Relaxed structures from a DFT study of a recoiling Ge atom in Ge (Fd-3m); bonded to 4 Ge, 144-atom cell at 0 K, 37° from pointing at a bonded neighbour, on a line that passes 0.2 Å from the Ge atom 4.0 Å ahead

They can include metastable forms, forms that only their symmetry keeps from distorting, and reference structures, such as a clean host or a free molecule. Many lattices were held, and may come from another functional. Learned potentials proposed many of the starting structures, and made any amorphous part.

A supercell after a recoil (144 Ge atoms), relaxed in r2SCAN:
144
Lattice="11.3572 -8.5179 -8.5179 11.3572 -8.5179 8.5179 -11.3572 -8.5179 -8.5179" pbc="T T T"
Ge 2.92 -16.909 -14.199
Ge 1.499 -15.498 -12.772
Ge 4.273 -18.28 -12.676
Ge -2.701 -14.097 -11.385
Ge 2.957 -14.092 -11.37
Ge 0.094 -16.936 -11.345
Ge 5.815 -16.912 -11.338
Ge -4.149 -12.678 -10.003
Ge 7.219 -18.351 -9.921
Ge -1.336 -15.517 -9.92
Ge 4.373 -15.503 -9.932
Ge 1.544 -12.67 -9.943
Ge 7.225 -12.682 -9.932
Ge 8.568 -22.631 -8.563
Ge -2.643 -11.192 -8.588
Ge 5.795 -19.774 -8.515
Ge 2.959 -16.938 -8.516
Ge 8.656 -16.925 -8.512
Ge 0.131 -14.119 -8.537
Ge 5.801 -14.09 -8.514
Ge 2.963 -11.263 -8.518
Ge 8.639 -11.269 -8.502
Ge 10.012 -24.032 -7.125
Ge 7.221 -21.188 -7.104
Ge 12.882 -21.198 -7.103
Ge 4.38 -18.357 -7.095
Ge 10.087 -18.339 -7.094
Ge 1.539 -15.523 -7.092
Ge 7.224 -15.511 -7.097
Ge -1.254 -12.698 -7.08
Ge 4.377 -12.679 -7.098
Ge 10.079 -12.683 -7.089
Ge -4.141 -9.766 -7.1
Ge 1.547 -9.838 -7.11
Ge 7.213 -9.841 -7.099
Ge 12.875 -9.832 -7.102
Ge 13.014 -15.472 -7.013
Ge -4.202 -12.713 -7.047
Ge 11.445 -22.61 -5.704
Ge 8.649 -19.76 -5.69
Ge 14.314 -19.771 -5.706
Ge 0.122 -16.966 -5.69
Ge 5.798 -16.929 -5.682
Ge 11.54 -16.925 -5.676
Ge 2.958 -14.097 -5.682
Ge 8.649 -14.096 -5.676
Ge 5.798 -11.263 -5.684
Ge 11.525 -11.297 -5.664
Ge 0.132 -11.24 -5.66
Ge -2.683 -8.388 -5.682
Ge 2.953 -8.412 -5.684
Ge 8.643 -8.438 -5.683
Ge -2.7 -14.209 -5.572
Ge -5.672 -11.167 -5.6
Ge 14.662 -14.308 -5.46
Ge 10.078 -21.16 -4.27
Ge 15.735 -21.18 -4.263
Ge 7.225 -18.346 -4.272
Ge 4.377 -15.514 -4.264
Ge 10.092 -15.508 -4.274
Ge 13.006 -12.76 -4.306
Ge 1.543 -12.683 -4.257
Ge 7.219 -12.677 -4.263
Ge 10.077 -9.859 -4.266
Ge -1.321 -9.849 -4.256
Ge 4.37 -9.845 -4.274
Ge -4.127 -6.984 -4.258
Ge 1.507 -7.003 -4.279
Ge 7.221 -7.003 -4.276
Ge 13.025 -18.271 -4.241
Ge -1.257 -15.619 -4.168
Ge -4.289 -12.778 -4.131
Ge 14.657 -16.775 -3.018
Ge 16.739 -14.338 -3.02
Ge 5.776 -19.753 -2.868
Ge 11.551 -19.741 -2.88
Ge 2.943 -16.922 -2.853
Ge 8.645 -16.911 -2.867
Ge 11.538 -14.108 -2.858
Ge 5.808 -8.437 -2.862
Ge 2.922 -5.573 -2.864
Ge 17.158 -19.773 -2.821
Ge 0.119 -14.092 -2.825
Ge 5.792 -14.092 -2.846
Ge -2.764 -11.275 -2.844
Ge 2.959 -11.261 -2.838
Ge 8.65 -11.265 -2.847
Ge 14.274 -11.287 -2.789
Ge 0.107 -8.425 -2.838
Ge -2.702 -5.577 -2.819
Ge 10.149 -18.282 -1.494
Ge 13.031 -15.537 -1.518
Ge 18.442 -15.477 -1.5
Ge 4.277 -7.093 -1.49
Ge 15.707 -18.351 -1.435
Ge 4.37 -18.333 -1.441
Ge 1.535 -15.515 -1.411
Ge 7.224 -15.502 -1.433
Ge -1.337 -12.692 -1.422
Ge 4.378 -12.679 -1.42
Ge 10.086 -12.69 -1.444
Ge 15.767 -12.692 -1.429
Ge 1.518 -9.857 -1.431
Ge 7.213 -9.855 -1.426
Ge 12.872 -9.827 -1.404
Ge -1.267 -6.991 -1.393
Ge 1.518 -4.153 -1.423
Ge 5.692 -5.659 -0.077
Ge 17.149 -16.956 -0.014
Ge 0.093 -16.926 -0.005
Ge 5.777 -16.906 -0.023
Ge 11.561 -16.898 -0.043
Ge 2.955 -14.091 0.001
Ge 8.647 -14.087 -0.018
Ge 14.315 -14.077 -0.009
Ge 0.099 -11.272 -0.011
Ge 5.792 -11.262 -0.003
Ge 11.46 -11.259 0.006
Ge 2.92 -8.468 0.027
Ge 8.59 -8.424 0.021
Ge 0.173 -5.587 0.047
Ge 2.935 -2.699 -0.039
Ge 4.371 -15.506 1.431
Ge 10.088 -15.501 1.377
Ge 15.731 -15.52 1.404
Ge 7.22 -12.674 1.408
Ge 12.886 -12.679 1.418
Ge 4.412 -9.828 1.436
Ge 10.022 -9.848 1.425
Ge 4.246 -4.171 1.431
Ge 7.069 -7.131 1.528
Ge 5.8 -14.086 2.841
Ge 11.452 -14.076 2.836
Ge 17.157 -14.102 2.823
Ge 14.312 -11.265 2.831
Ge 8.568 -11.219 2.855
Ge 5.38 -8.248 3.093
Ge 15.731 -12.69 4.245
Ge 7.088 -9.763 4.22
Ge 10.018 -12.652 4.255
Ge 12.897 -9.853 4.26
Ge 11.449 -11.248 5.676
Ge 8.547 -8.441 5.703
Ge 10.025 -9.837 7.104

A supercell after a recoil (144 Ge atoms), relaxed in r2SCAN:
144
Lattice="11.3572 -8.5179 -8.5179 11.3572 -8.5179 8.5179 -11.3572 -8.5179 -8.5179" pbc="T T T"
Ge 2.918 -16.911 -14.196
Ge 1.507 -15.49 -12.772
Ge 4.294 -18.277 -12.688
Ge 0.103 -16.946 -11.372
Ge -2.646 -14.083 -11.403
Ge 5.817 -16.921 -11.313
Ge 2.953 -14.098 -11.34
Ge -4.128 -12.683 -10.024
Ge 1.498 -12.669 -9.969
Ge 7.239 -18.354 -9.896
Ge -1.319 -15.538 -9.937
Ge 4.367 -15.521 -9.924
Ge 7.168 -12.672 -9.944
Ge -2.56 -11.152 -8.665
Ge 0.136 -14.134 -8.55
Ge 8.602 -22.632 -8.517
Ge 5.801 -19.775 -8.504
Ge 2.95 -16.95 -8.514
Ge 8.688 -16.942 -8.47
Ge 5.789 -14.107 -8.504
Ge 2.944 -11.291 -8.535
Ge 8.595 -11.265 -8.518
Ge -4.104 -12.619 -7.16
Ge 10.026 -24.05 -7.099
Ge 7.231 -21.186 -7.081
Ge 12.9 -21.199 -7.086
Ge 4.371 -18.363 -7.086
Ge 1.532 -15.528 -7.091
Ge 7.23 -15.525 -7.09
Ge 12.833 -15.538 -7.095
Ge -1.232 -12.694 -7.101
Ge 4.365 -12.686 -7.093
Ge 10.031 -12.68 -7.105
Ge -4.121 -9.765 -7.121
Ge 1.537 -9.84 -7.124
Ge 7.159 -9.845 -7.124
Ge 12.867 -9.838 -7.086
Ge 10.166 -18.319 -7.015
Ge 11.443 -22.613 -5.705
Ge 8.69 -19.768 -5.676
Ge 0.119 -16.97 -5.689
Ge 5.801 -16.941 -5.674
Ge 2.948 -14.103 -5.677
Ge 8.673 -14.133 -5.67
Ge 14.271 -14.144 -5.67
Ge 5.794 -11.283 -5.68
Ge 11.453 -11.271 -5.673
Ge 0.13 -11.231 -5.661
Ge -2.717 -8.384 -5.652
Ge 2.946 -8.428 -5.686
Ge 8.603 -8.438 -5.697
Ge -2.684 -14.194 -5.598
Ge -5.659 -11.183 -5.606
Ge 13.925 -19.627 -5.475
Ge 11.802 -17.114 -5.501
Ge 15.597 -21.119 -4.292
Ge 7.247 -18.354 -4.27
Ge 10.167 -15.59 -4.315
Ge 4.371 -15.524 -4.258
Ge 1.532 -12.683 -4.252
Ge 7.229 -12.702 -4.264
Ge 12.865 -12.698 -4.251
Ge 4.369 -9.854 -4.271
Ge 10.025 -9.85 -4.259
Ge -4.191 -6.971 -4.262
Ge 1.51 -7.016 -4.276
Ge 7.228 -6.988 -4.267
Ge 10.173 -21.106 -4.233
Ge -1.251 -15.604 -4.181
Ge 15.586 -15.618 -4.203
Ge -4.188 -12.707 -4.186
Ge -1.319 -9.839 -4.248
Ge 11.901 -19.613 -3.12
Ge 13.94 -17.121 -3.017
Ge 5.78 -19.751 -2.868
Ge 8.688 -16.928 -2.875
Ge 5.8 -8.429 -2.864
Ge 2.913 -5.572 -2.863
Ge 17.065 -19.776 -2.84
Ge 2.939 -16.936 -2.845
Ge 17.058 -14.164 -2.829
Ge 0.119 -14.096 -2.815
Ge 5.797 -14.105 -2.843
Ge 11.448 -14.113 -2.814
Ge -2.729 -11.259 -2.817
Ge 2.948 -11.26 -2.831
Ge 8.601 -11.26 -2.823
Ge 14.275 -11.278 -2.818
Ge 0.104 -8.424 -2.827
Ge -2.756 -5.574 -2.839
Ge 10.294 -18.328 -1.636
Ge 15.585 -18.328 -1.508
Ge 4.277 -7.083 -1.497
Ge 4.359 -18.356 -1.428
Ge 1.53 -15.529 -1.406
Ge 7.242 -15.523 -1.441
Ge 12.929 -15.512 -1.435
Ge 18.525 -15.536 -1.407
Ge -1.326 -12.695 -1.406
Ge 4.368 -12.688 -1.418
Ge 10.028 -12.677 -1.417
Ge 15.726 -12.672 -1.402
Ge 1.509 -9.862 -1.408
Ge 7.154 -9.856 -1.396
Ge 12.866 -9.84 -1.409
Ge -1.323 -6.993 -1.421
Ge 1.499 -4.163 -1.428
Ge 5.699 -5.664 -0.073
Ge 17.064 -16.966 -0.04
Ge 0.091 -16.942 0.001
Ge 5.777 -16.916 -0.032
Ge 11.485 -16.903 -0.015
Ge 2.945 -14.101 -0.002
Ge 8.606 -14.086 0.008
Ge 14.305 -14.086 0.01
Ge 0.094 -11.287 0.018
Ge 11.45 -11.266 0.005
Ge 8.616 -8.454 -0.011
Ge 2.915 -8.439 0.027
Ge 0.094 -5.577 -0.004
Ge 2.914 -2.725 -0.022
Ge 5.71 -11.251 0.05
Ge 4.363 -15.512 1.421
Ge 10.04 -15.51 1.405
Ge 15.72 -15.518 1.418
Ge 7.168 -12.673 1.427
Ge 12.877 -12.68 1.421
Ge 10.027 -9.859 1.43
Ge 7.162 -7.097 1.441
Ge 4.285 -4.162 1.426
Ge 4.215 -9.904 1.522
Ge 11.453 -14.099 2.835
Ge 17.155 -14.099 2.835
Ge 14.3 -11.269 2.839
Ge 5.721 -14.055 2.854
Ge 8.592 -11.261 2.851
Ge 5.683 -8.465 2.877
Ge 10.026 -12.682 4.256
Ge 15.724 -12.689 4.251
Ge 7.157 -9.855 4.27
Ge 12.888 -9.856 4.263
Ge 11.443 -11.258 5.672
Ge 8.583 -8.451 5.701
Ge 10.028 -9.853 7.11
